Relaxed point defects in NMo2 (I41/amd)

Each is one defect in a periodic cell, named by the atoms that it adds and removes. Nearby atoms may have rearranged, and its site needn't be the most stable one. Unless it was free, the lattice is the bulk crystal's, which may come from another functional.

One N vacancy (Mo48N23), relaxed in r2SCAN:
71
Lattice="-6.3834 -6.3834 -3.9611 -6.3834 6.3834 3.9611 -4.2556 4.2556 -7.9222" pbc="T T T"
Mo -10.64 -2.118 -10.002
Mo -8.513 -0.008 -10.045
N -10.651 -0.012 -9.873
Mo -8.434 -2.128 -8.092
Mo -12.757 2.097 -7.951
Mo -8.536 2.12 -7.997
N -8.527 -0.031 -7.945
Mo -10.646 4.256 -7.852
Mo -6.344 4.257 -7.86
Mo -10.635 0.043 -7.771
Mo -6.376 -0.039 -7.83
Mo -14.934 4.268 -7.842
Mo -6.376 6.334 -6.158
Mo -10.637 2.1 -6.064
Mo -6.373 2.177 -6.091
N -8.514 -2.128 -6.012
Mo -6.399 -2.141 -6.036
N -12.773 6.393 -5.958
Mo -10.642 6.403 -6.037
Mo -10.622 -2.118 -5.936
Mo -12.758 0.025 -5.939
N -12.766 2.135 -5.859
N -8.504 2.146 -5.899
N -4.259 2.153 -5.889
N -8.495 6.408 -5.942
Mo -8.497 -4.268 -5.817
Mo -8.528 0.023 -5.848
Mo -12.782 4.243 -5.829
Mo -8.479 4.256 -5.848
Mo -10.596 0 -4.119
Mo -6.363 0.012 -4.088
Mo -10.664 4.243 -4.056
Mo -6.448 4.267 -4.075
N -6.371 6.363 -4.073
Mo -6.372 -4.298 -4.044
N -14.888 2.127 -3.963
N -10.653 2.111 -3.97
N -6.372 2.143 -3.994
Mo -10.639 8.548 -4.02
Mo -8.537 -2.113 -3.921
N -6.385 -2.145 -3.932
N -10.638 6.396 -3.927
Mo -8.518 6.354 -3.852
Mo -4.252 -2.098 -3.839
Mo -8.514 2.126 -3.809
Mo -4.246 2.068 -3.786
Mo -12.765 2.197 -3.779
Mo -8.502 0.01 -2.082
Mo -4.269 0.002 -2.103
Mo -8.507 4.252 -2.061
Mo -8.525 8.522 -2.108
N -10.651 -0.015 -2.014
N -6.389 -0.011 -2.012
N -2.107 -0.007 -2.027
N -10.643 4.25 -1.966
N -6.372 4.264 -1.99
Mo -6.383 -2.129 -1.854
Mo -12.759 0.001 -1.885
Mo -10.641 2.124 -1.864
Mo -6.393 2.131 -1.899
Mo -10.62 6.374 -1.855
Mo -8.567 6.388 -0.167
Mo -8.48 2.129 -0.121
Mo -4.285 2.12 -0.112
N -8.538 0 -0.003
N -4.236 0 -0.033
N -8.489 4.274 0.036
Mo -6.369 4.191 0.097
N -4.267 4.268 0.119
Mo -8.472 4.261 2.134
Mo -4.313 4.264 2.202
